Relaxed crystal structures

TiIn2Ge (P63/mmc), relaxed in r2SCAN:
{"group": "P6_3/mmc", "cell": {"a": 4.493, "c": 9.818}, "sites": [["Ti", "2c", "1/3", "2/3", 0.25], ["In", "4f", "1/3", "2/3", 0.5697], ["Ge", "2b", 0, 0, 0.25]]}

TiIn2Ge (I4/mmm), relaxed in r2SCAN:
{"group": "I4/mmm", "cell": {"a": 4.043, "c": 9.506}, "sites": [["Ti", "2a", 0, 0, 0], ["Ge", "2b", 0, 0, 0.5], ["In", "4d", 0, 0.5, 0.25]]}

TiIn2Ge (Cmcm), relaxed in r2SCAN:
{"group": "Cmcm", "cell": {"a": 3.535, "b": 27.76, "c": 3.551}, "sites": [["Ge", "4c", 0, 0.0342, 0.25], ["Ti", "4c", 0, 0.4471, 0.25], ["In", "4c", 0, 0.1343, 0.25], ["In", "4c", 0, 0.29, 0.25]]}

TiIn2Ge (P4/nmm), relaxed in r2SCAN:
{"group": "P4/nmm", "origin": 2, "cell": {"a": 3.579, "c": 13.781}, "sites": [["Ti", "2c", 0.25, 0.25, 0.0785], ["Ge", "2c", 0.25, 0.25, 0.887], ["In", "2c", 0.25, 0.25, 0.2874], ["In", "2c", 0.25, 0.25, 0.5707]]}

TiIn2Ge (Pmmn), relaxed in r2SCAN:
{"group": "Pmmn", "origin": 2, "cell": {"a": 3.664, "b": 3.561, "c": 118.496}, "sites": [["Ti", "2a", 0.25, 0.25, 0.0089], ["Ti", "2b", 0.25, 0.75, 0.0495], ["Ti", "2a", 0.25, 0.25, 0.0902], ["Ti", "2b", 0.25, 0.75, 0.1309], ["Ti", "2a", 0.25, 0.25, 0.1714], ["Ti", "2b", 0.25, 0.75, 0.9682], ["Ti", "2a", 0.25, 0.25, 0.9276], ["Ti", "2b", 0.25, 0.75, 0.887], ["Ti", "2a", 0.25, 0.25, 0.8461], ["Ge", "2a", 0.25, 0.25, 0.9872], ["Ge", "2b", 0.25, 0.75, 0.0279], ["Ge", "2a", 0.25, 0.25, 0.0685], ["Ge", "2b", 0.25, 0.75, 0.1092], ["Ge", "2a", 0.25, 0.25, 0.1499], ["Ge", "2b", 0.25, 0.75, 0.9466], ["Ge", "2a", 0.25, 0.25, 0.9059], ["Ge", "2b", 0.25, 0.75, 0.8653], ["Ge", "2a", 0.25, 0.25, 0.8236], ["In", "2a", 0.25, 0.25, 0.1956], ["In", "2a", 0.25, 0.25, 0.2293], ["In", "2a", 0.25, 0.25, 0.2645], ["In", "2a", 0.25, 0.25, 0.2992], ["In", "2a", 0.25, 0.25, 0.3343], ["In", "2a", 0.25, 0.25, 0.3691], ["In", "2a", 0.25, 0.25, 0.4041], ["In", "2a", 0.25, 0.25, 0.439], ["In", "2a", 0.25, 0.25, 0.4738], ["In", "2a", 0.25, 0.25, 0.5088], ["In", "2a", 0.25, 0.25, 0.5436], ["In", "2a", 0.25, 0.25, 0.5785], ["In", "2a", 0.25, 0.25, 0.6134], ["In", "2a", 0.25, 0.25, 0.6484], ["In", "2a", 0.25, 0.25, 0.6831], ["In", "2a", 0.25, 0.25, 0.7182], ["In", "2a", 0.25, 0.25, 0.7531], ["In", "2a", 0.25, 0.25, 0.7877]]}

TiIn2Ge (P21/c), relaxed in r2SCAN:
{"group": "P2_1/c", "cell": {"a": 37.779, "b": 6.801, "c": 6.693, "beta": 91.14}, "sites": [["Ge", "4e", 0.0135, 0.9667, 0.3103], ["Ti", "4e", 0.0321, 0.1748, -0.0129], ["Ti", "4e", 0.0422, 0.8292, 0.6554], ["Ti", "4e", 0.0842, -0.0016, 0.3324], ["Ge", "4e", 0.0826, 0.3569, 0.1935], ["Ge", "4e", 0.0855, 0.8764, 0.9621], ["Ti", "4e", 0.1304, 0.8381, 0.6671], ["Ti", "4e", 0.1314, 0.1721, -0.0003], ["Ge", "4e", 0.1537, 0.9937, 0.3332], ["Ge", "4e", 0.1817, 0.1305, 0.6887], ["In", "4e", 0.1953, 0.8473, -0.0148], ["In", "4e", 0.2534, 0.3286, 0.156], ["In", "4e", 0.2558, 0.8798, 0.2898], ["In", "4e", 0.312, 0.0814, -0.0107], ["In", "4e", 0.3177, -0.1451, 0.5996], ["In", "4e", 0.3746, 0.3044, 0.1477], ["In", "4e", 0.3804, 0.8608, 0.3], ["In", "4e", 0.4285, -0.0139, -0.0546], ["In", "4e", 0.4492, 0.0321, 0.4904], ["In", "4e", 0.504, 0.3265, 0.3356]]}

TiIn2Ge (P21/c), relaxed in r2SCAN:
{"group": "P2_1/c", "cell": {"a": 38.37, "b": 6.741, "c": 6.673, "beta": 94.19}, "sites": [["Ge", "4e", 0.0133, 0.9669, 0.3155], ["Ti", "4e", 0.0318, 0.1743, 0.9975], ["Ti", "4e", 0.0419, 0.8293, 0.6689], ["Ti", "4e", 0.0834, 0.9981, 0.3589], ["Ge", "4e", 0.0819, 0.3566, 0.2193], ["Ge", "4e", 0.0847, 0.8765, 0.9889], ["Ti", "4e", 0.1292, 0.8382, 0.7078], ["Ti", "4e", 0.1302, 0.1718, 0.0404], ["Ge", "4e", 0.1523, 0.9936, 0.3806], ["Ge", "4e", 0.1799, 0.132, 0.7461], ["In", "4e", 0.1935, 0.8466, 0.0462], ["In", "4e", 0.253, 0.8862, 0.368], ["In", "4e", 0.2513, 0.1624, 0.7516], ["In", "4e", 0.314, 0.1406, 0.0854], ["In", "4e", 0.3146, 0.6736, 0.2034], ["In", "4e", 0.3708, 0.0371, 0.4429], ["In", "4e", 0.3825, -0.038, 0.9418], ["In", "4e", 0.4369, 0.2566, 0.2199], ["In", "4e", 0.4403, 0.7612, 0.2242], ["In", "2b", 0.5, 0, 0], ["In", "2d", 0.5, 0, 0.5]]}

TiIn2Ge (Pc), relaxed in r2SCAN:
{"group": "Pc", "cell": {"a": 37.76, "b": 6.796, "c": 6.704, "beta": 90.58}, "sites": [["Ge", "2a", 0.0135, 0.7166, 0.3103], ["Ti", "2a", 0.0324, 0.9248, 0.9868], ["Ti", "2a", 0.0423, 0.5801, 0.654], ["Ti", "2a", 0.0845, 0.7476, 0.329], ["Ge", "2a", 0.0831, 0.1065, 0.1899], ["Ge", "2a", 0.0851, 0.6267, 0.9585], ["Ti", "2a", 0.1304, 0.5846, 0.6606], ["Ti", "2a", 0.132, 0.9178, 0.9957], ["Ge", "2a", 0.154, 0.746, 0.3292], ["Ge", "2a", 0.182, 0.8748, 0.6871], ["Ge", "2a", 0.1862, 0.5976, 0.9578], ["In", "2a", 0.2524, 0.0751, 0.1482], ["In", "2a", 0.2434, 0.6289, 0.261], ["In", "2a", 0.3099, 0.8297, 0.9823], ["In", "2a", 0.3075, 0.6003, 0.5864], ["In", "2a", 0.369, 0.0687, 0.1595], ["In", "2a", 0.3703, 0.6136, 0.2984], ["In", "2a", 0.4217, 0.7192, 0.9536], ["In", "2a", 0.4408, 0.7786, 0.4881], ["In", "2a", 0.4959, 0.0673, 0.3193], ["Ge", "2a", 0.9865, 0.7828, 0.6934], ["Ti", "2a", 0.9676, 0.5748, 0.0169], ["Ti", "2a", 0.9579, 0.921, 0.3497], ["Ti", "2a", 0.9161, 0.7515, 0.6758], ["Ge", "2a", 0.9169, 0.3918, 0.8136], ["Ge", "2a", 0.9146, 0.8741, 0.0458], ["Ti", "2a", 0.8698, 0.9111, 0.3434], ["Ti", "2a", 0.8691, 0.5803, 0.0112], ["Ge", "2a", 0.8465, 0.7544, 0.677], ["In", "2a", 0.8089, 0.6034, 0.3192], ["In", "2a", 0.8054, 0.9067, 0.0165], ["In", "2a", 0.7341, 0.4306, 0.8485], ["In", "2a", 0.7426, 0.8812, 0.7188], ["In", "2a", 0.6766, 0.672, 0.0056], ["In", "2a", 0.6787, 0.8955, 0.4026], ["In", "2a", 0.6171, 0.4281, 0.8249], ["In", "2a", 0.6165, 0.8795, 0.6956], ["In", "2a", 0.5633, 0.7953, 0.0418], ["In", "2a", 0.5453, 0.7081, 0.5122], ["In", "2a", 0.4899, 0.4182, 0.6647]]}

TiIn2Ge (P21), relaxed in r2SCAN:
{"group": "P2_1", "cell": {"a": 6.726, "b": 6.708, "c": 19.653, "beta": 90.29}, "sites": [["Ti", "2a", 0.0796, 0, 0.4111], ["Ti", "2a", 0.0905, 0.9902, 0.5889], ["Ti", "2a", 0.2497, 0.3314, 0.5001], ["Ti", "2a", 0.4159, 0.6637, 0.4102], ["Ti", "2a", 0.4108, 0.6687, 0.588], ["In", "2a", -0.0245, 0.1888, 0.8484], ["In", "2a", 0.0965, 0.6738, 0.293], ["In", "2a", 0.0712, 0.6562, 0.8345], ["In", "2a", 0.2297, 0.4071, 0.0651], ["In", "2a", 0.22, 0.8792, 0.0092], ["In", "2a", 0.3767, 0.0679, 0.1527], ["In", "2a", 0.3245, 0.3567, 0.9241], ["In", "2a", 0.4021, 0.9824, 0.2935], ["In", "2a", 0.391, 0.9661, 0.8572], ["In", "2a", 0.4024, 0.979, 0.7117], ["Ge", "2a", 0.1149, 0.6962, 0.4975], ["Ge", "2a", 0.1058, 0.6855, 0.6912], ["Ge", "2a", 0.2506, 0.3303, 0.3663], ["Ge", "2a", 0.2511, 0.3291, 0.6342], ["Ge", "2a", 0.3845, 0.9655, 0.4989]]}

Ti5In9Ge6 (P21), relaxed in r2SCAN:
{"group": "P2_1", "cell": {"a": 6.707, "b": 6.715, "c": 19.301, "beta": 89.3}, "sites": [["Ti", "2a", 0.0867, 0.0007, 0.4085], ["Ti", "2a", 0.0798, 1, 0.5921], ["Ti", "2a", 0.25, 0.3381, 0.4998], ["Ti", "2a", 0.4166, 0.6734, 0.41], ["Ti", "2a", 0.4114, 0.6723, 0.5895], ["In", "2a", -0.1237, 0.2041, 0.8342], ["Ge", "2a", 0.1196, 0.6855, 0.3076], ["In", "2a", 0.1083, 0.6219, 0.8336], ["In", "2a", 0.1609, 0.3366, 0.0743], ["In", "2a", 0.2892, 0.7983, 0.0013], ["In", "2a", 0.4475, 0.0273, 0.138], ["In", "2a", 0.2251, 0.2715, 0.9289], ["In", "2a", 0.411, 0.9874, 0.286], ["In", "2a", 0.465, 0.9807, 0.8555], ["In", "2a", 0.3897, 0.9856, 0.7121], ["Ge", "2a", 0.1134, 0.7015, 0.4999], ["Ge", "2a", 0.1069, 0.6794, 0.6931], ["Ge", "2a", 0.2594, 0.336, 0.3627], ["Ge", "2a", 0.249, 0.3363, 0.6366], ["Ge", "2a", 0.3831, 0.9719, 0.5003]]}

Ti10In9Ge10 (P21), relaxed in r2SCAN:
{"group": "P2_1", "cell": {"a": 6.672, "b": 6.748, "c": 25.801, "beta": 94.87}, "sites": [["Ge", "2a", 0.0656, 0.9667, 0.0199], ["Ge", "2a", 0.5651, 0.5317, 0.0201], ["Ti", "2a", 0.749, 0.1727, 0.0473], ["Ti", "2a", 0.2484, 0.3258, 0.0477], ["Ti", "2a", 0.4212, 0.8285, 0.0622], ["Ti", "2a", 0.9214, 0.6698, 0.0619], ["Ti", "2a", 0.1127, 0.998, 0.1243], ["Ti", "2a", 0.6135, 0.5021, 0.1246], ["Ge", "2a", 0.9733, 0.3567, 0.1218], ["Ge", "2a", 0.4747, 0.142, 0.122], ["Ge", "2a", 0.7442, 0.875, 0.1253], ["Ge", "2a", 0.2431, 0.6244, 0.1261], ["Ti", "2a", 0.4671, 0.8413, 0.1922], ["Ti", "2a", 0.9636, 0.66, 0.1931], ["Ti", "2a", 0.7983, 0.1688, 0.193], ["Ti", "2a", 0.2982, 0.3283, 0.1921], ["Ge", "2a", 0.1438, 0.9959, 0.2271], ["Ge", "2a", 0.6375, 0.5017, 0.2273], ["Ge", "2a", 0.0201, 0.3446, 0.2692], ["Ge", "2a", 0.7935, 0.8492, 0.2688], ["In", "2a", 0.3086, 0.6493, 0.2837], ["In", "2a", 0.5098, 0.1499, 0.2852], ["In", "2a", 0.8299, 0.8676, 0.3753], ["In", "2a", 0.0604, 0.2883, 0.3748], ["In", "2a", 0.4211, 0.6417, 0.3915], ["In", "2a", 0.5174, 0.1925, 0.3961], ["In", "2a", 0.8179, 0.5035, 0.4447], ["In", "2a", 0.2073, 0.9385, 0.446], ["In", "2a", 0.7072, 0.9612, 0.4985]]}
